Relaxed surfaces of HfMgO2F4Rb2 (P4/mmm)

Miller indices refer to the conventional cell with roughly a = 4.1 Å, c = 8.4 Å. A slab's termination, or an adsorbate's site, needn't be the most stable one. Unless it was free, the lattice is the bulk crystal's, which may come from another functional.

A (001) slab (8 F, 2 Hf, 2 Mg, 4 O and 4 Rb atoms), relaxed in r2SCAN with the first 10 atoms held:
20
Lattice="4.1062 0 0 0 4.1062 0 0 0 30.586" pbc="T T F"
Hf 0 0 12.129
O 2.053 0 12.129
O 0 2.053 12.129
Rb 2.053 2.053 14.242
F 0 0 14.278
Mg 0 0 16.308
F 2.053 0 16.308
F 0 2.053 16.308
F 0 0 18.338
Rb 2.053 2.053 18.374
F 2.053 0 7.895
F 0 2.053 7.895
Mg 0 0 8.007
F 0 0 9.981
Rb 2.053 2.053 9.966
Hf 0 0 20.504
O 2.053 0 20.507
O 0 2.053 20.507
F 0 0 22.596
Rb 2.053 2.053 22.577

A (110) slab (16 F, 4 Hf, 4 Mg, 8 O and 8 Rb atoms), relaxed in r2SCAN:
40
Lattice="5.807 0 0 0 8.358 0 0 0 27.514" pbc="T T F"
O 3.849 0 7.991
F 4.125 4.179 8.148
Rb 5.686 2.01 8.552
Rb 5.686 6.348 8.552
F 2.834 2.155 9.593
F 2.834 6.203 9.593
Hf 2.995 0 9.651
Mg 3.073 4.179 9.68
O 1.167 0 10.547
F 1.486 4.179 10.815
F 4.468 4.179 10.99
O 4.293 0 11.057
Hf 0.134 0 12.29
F 0.116 2.133 12.316
Mg 0.134 4.179 12.273
F 0.116 6.225 12.316
Rb 3.019 2.167 12.385
Rb 3.019 6.191 12.385
O 1.646 0 13.639
F 1.58 4.179 13.725
F 4.483 4.179 13.789
O 4.55 0 13.875
Rb 0.116 2.167 15.129
Rb 0.116 6.191 15.129
Hf 3.038 0 15.224
F 3.019 2.133 15.198
Mg 3.038 4.179 15.241
F 3.019 6.225 15.198
O 1.39 0 16.457
F 1.564 4.179 16.524
F 4.389 4.179 16.699
O 4.07 0 16.967
Mg 0.169 4.179 17.834
Hf 0.091 0 17.863
F 5.738 2.155 17.921
F 5.738 6.203 17.921
Rb 2.783 2.01 18.962
Rb 2.783 6.348 18.962
F 1.221 4.179 19.366
O 0.946 0 19.523

A (100) slab (12 F, 3 Hf, 3 Mg, 6 O and 6 Rb atoms), relaxed in r2SCAN with the first 10 atoms held:
30
Lattice="4.1062 0 0 0 8.358 0 0 0 26.1654" pbc="T T F"
O 0 0 12.056
Rb 2.053 2.113 12.056
F 0 4.179 12.056
Rb 2.053 6.245 12.056
Hf 0 0 14.109
O 2.053 0 14.109
F 0 2.149 14.109
Mg 0 4.179 14.109
F 2.053 4.179 14.109
F 0 6.209 14.109
Rb 2.053 2.058 7.732
Rb 2.053 6.3 7.732
O 0 0 7.918
F 0 4.179 8.005
Hf 0 0 9.821
Mg 0 4.179 9.933
O 2.053 0 10.015
F 0 2.148 10.008
F 2.053 4.179 10.04
F 0 6.21 10.008
Rb 2.053 2.14 16.14
Rb 2.053 6.218 16.14
F 0 4.179 16.174
O 0 0 16.342
Mg 0 4.179 18.113
Hf 0 0 18.214
F 0 2.137 18.335
F 2.053 4.179 18.257
F 0 6.221 18.335
O 2.053 0 18.561

A (201) slab (48 F, 12 Hf, 12 Mg, 24 O and 24 Rb atoms), relaxed in r2SCAN:
120
Lattice="8.2123 0 0 0 17.213 0 0 0 27.8628" pbc="T T F"
F 0.489 3.008 7.059
Mg 0.164 4.367 8.144
F 0.024 12.933 8.098
F 0.029 6.206 8.214
Rb 1.98 14.835 8.231
Rb 6.276 14.834 8.23
F 4.12 6.352 8.307
O 2.056 8.311 8.683
O 6.202 8.307 8.682
O 4.137 16.674 8.945
Rb 2.11 1.404 9.007
Hf 0.023 8.248 9.021
Hf 4.129 8.221 8.997
O 0.016 16.687 8.965
Rb 6.143 1.41 9.115
F 4.13 10.316 9.392
F 0.022 10.251 9.474
Mg 0.022 12.248 9.85
F 0.007 3.718 9.88
F 4.125 3.467 10.033
F 2.162 12.247 9.964
F 6.097 12.246 9.965
Mg 4.13 12.14 10.163
Rb 6.029 5.563 10.343
F 4.131 14.116 10.343
Rb 2.238 5.575 10.378
F 0.021 14.175 10.515
O 0.025 7.638 10.793
O 4.128 7.737 10.822
Hf 4.127 16.248 10.806
Hf 0.024 16.281 10.829
O 2.079 16.236 10.969
O 6.179 16.244 10.976
F 0.022 1.164 11.392
Rb 2.07 9.756 11.435
Rb 6.189 9.756 11.434
F 4.13 1.071 11.462
Mg 4.125 3.028 11.906
F 2.037 3.106 11.919
F 6.216 3.096 11.915
F 0.023 11.702 11.912
Mg 0.021 3.073 11.965
F 4.13 11.675 12.049
F 0.022 5.072 12.353
F 4.133 5.079 12.374
Rb 2.065 13.742 12.41
Rb 6.193 13.744 12.411
O 2.08 7.149 12.789
O 6.182 7.152 12.788
Hf 0.022 7.111 12.971
Hf 4.131 7.126 12.987
O 4.128 15.692 13.007
O 0.025 15.756 13.015
Rb 2.073 0.587 13.397
Rb 6.184 0.584 13.4
F 0.025 9.225 13.357
F 4.13 9.221 13.433
F 0.021 2.592 13.95
F 4.127 2.586 13.913
Mg 0.024 11.208 13.863
F 2.077 11.196 13.932
F 6.183 11.195 13.931
Mg 4.13 11.183 13.999
F 0.024 13.17 14.43
Rb 2.078 4.594 14.463
Rb 6.179 4.592 14.466
F 4.131 13.166 14.506
O 4.132 6.636 14.847
O 0.022 6.7 14.856
Hf 0.025 15.265 14.876
Hf 4.128 15.28 14.892
O 2.076 15.239 15.075
O 6.186 15.243 15.074
F 0.027 0.099 15.489
F 4.128 0.106 15.51
Rb 2.087 8.647 15.452
Rb 6.171 8.649 15.453
F 0.023 10.716 15.814
F 2.11 2.082 15.948
Mg 4.128 2.105 15.898
F 6.143 2.072 15.943
Mg 0.019 2.15 15.957
F 4.129 10.689 15.951
F 0.024 4.107 16.401
Rb 2.083 12.635 16.429
Rb 6.176 12.635 16.428
F 4.128 4.014 16.471
O 2.073 6.147 16.887
O 6.185 6.156 16.894
Hf 4.13 6.11 17.034
O 0.022 14.654 17.04
Hf 0.021 6.143 17.057
O 4.131 14.753 17.07
F 4.128 8.216 17.348
F 0.025 8.275 17.52
Rb 1.923 16.828 17.52
Rb 6.344 16.816 17.485
Mg 0.023 10.251 17.7
F 0.019 1.711 17.83
F 1.99 10.145 17.898
F 6.268 10.144 17.898
F 4.113 1.46 17.983
Mg 4.128 10.143 18.013
F 4.128 12.14 18.389
F 0.023 12.075 18.471
Rb 2.037 3.768 18.748
Hf 4.129 14.143 18.842
Rb 6.216 3.774 18.856
O 0.031 5.717 18.917
O 4.122 5.704 18.898
Hf 0.022 14.17 18.866
O 2.095 14.084 19.181
O 6.162 14.08 19.18
Rb 2.17 7.557 19.633
Rb 6.086 7.556 19.632
F 0.014 16.039 19.556
F 4.135 16.185 19.649
Mg 4.27 0.811 19.719
F 4.13 9.458 19.765
F 4.595 2.17 20.804
